Tetragonal Fr2MnI2Cl4 from first principles

This crystal was modelled from Fr2MnCl6 (Fm-3m; itself a constructed crystal) by replacing 33.3% of the Cl by I in an ordered pattern.

Method
The geometry is from r2SCAN (our DFT code, 500 eV cutoff) under symmetry constraints. Values from the hybrid HSE06 (our DFT code) and PBEsol (our DFT code) follow a separate relaxation.

Computing times, on virtual CPUs of a shared AMD EPYC server
Method | k-points | One run
r2SCAN (our DFT code) | 5×5×5 | 2.1 min on 1 CPU
PBEsol (our DFT code) | 5×5×5 | 70 s on 1 CPU
LAK (VASP) | 5×5×5 | not given
r2SCAN+SOC (VASP) | 5×5×5 | not given
MGGAC (VASP) | 5×5×5 | not given
HSE06 (our DFT code) | 2×2×2 | 53 s on 2 CPUs
HISS (our DFT code) | 2×2×2 | 66 s on 2 CPUs
One run is the wall time to compute the 9-atom cell from scratch, at fixed geometry with those k-points, plus any analysis of its bands, orbitals and charges, which differs between methods. Semilocal runs correct the energies, forces and stresses of HSE06 (our DFT code) and HISS (our DFT code) for a coarse k-mesh, and a single run's time leaves them out.

Spin-orbit coupling is left out of the properties listed below, though the crystal holds I. The formation energy's elemental references include the I2 molecule and antiferromagnetic fcc Mn. The HSE06 k-mesh is coarse, which can put its gap about 0.1 eV off. Bulk Fr2MnI2Cl4 was computed with parallel spins. At its relaxed geometry under PBEsol, the lower of two antiparallel starts ends within 15 meV per magnetic atom, so the true order is left open.

Properties
Property | r2SCAN | HSE06 | PBEsol
Band gap (eV) | 0.00 | 1.07 | n/a
Formation energy (eV/atom) | −1.572 | −1.400 | −1.349
Spin moment per atom (μB) | 0.33 | 0.33 | 0.33
Volume per atom (Å³) | 34.53 | 36.08 | 32.33
Bulk modulus (GPa) | n/a | n/a | 13

It has no band gap in r2SCAN. The hybrid HISS in our DFT code disagrees on the band gap, giving 1.42 eV.

Stability
At 0 K, r2SCAN finds it unstable, with imaginary vibration at the zone centre (down to 27i cm⁻¹), though PBEsol finds no imaginary vibration at the zone centre.

Structure
The crystal is tetragonal (I4/mmm). Its primitive cell in extended XYZ format, in Å:
9
Lattice="0 5.7477 4.7041 5.7477 0 4.7041 5.7477 5.7477 0" pbc="T T T"
Cl 2.279 5.748 4.704
Cl 9.217 5.748 4.704
Cl 5.748 2.279 4.704
Cl 5.748 9.217 4.704
I 5.748 5.748 2.795
I 5.748 5.748 6.613
Mn 0 0 0
Fr 2.874 2.874 2.352
Fr 8.622 8.622 7.056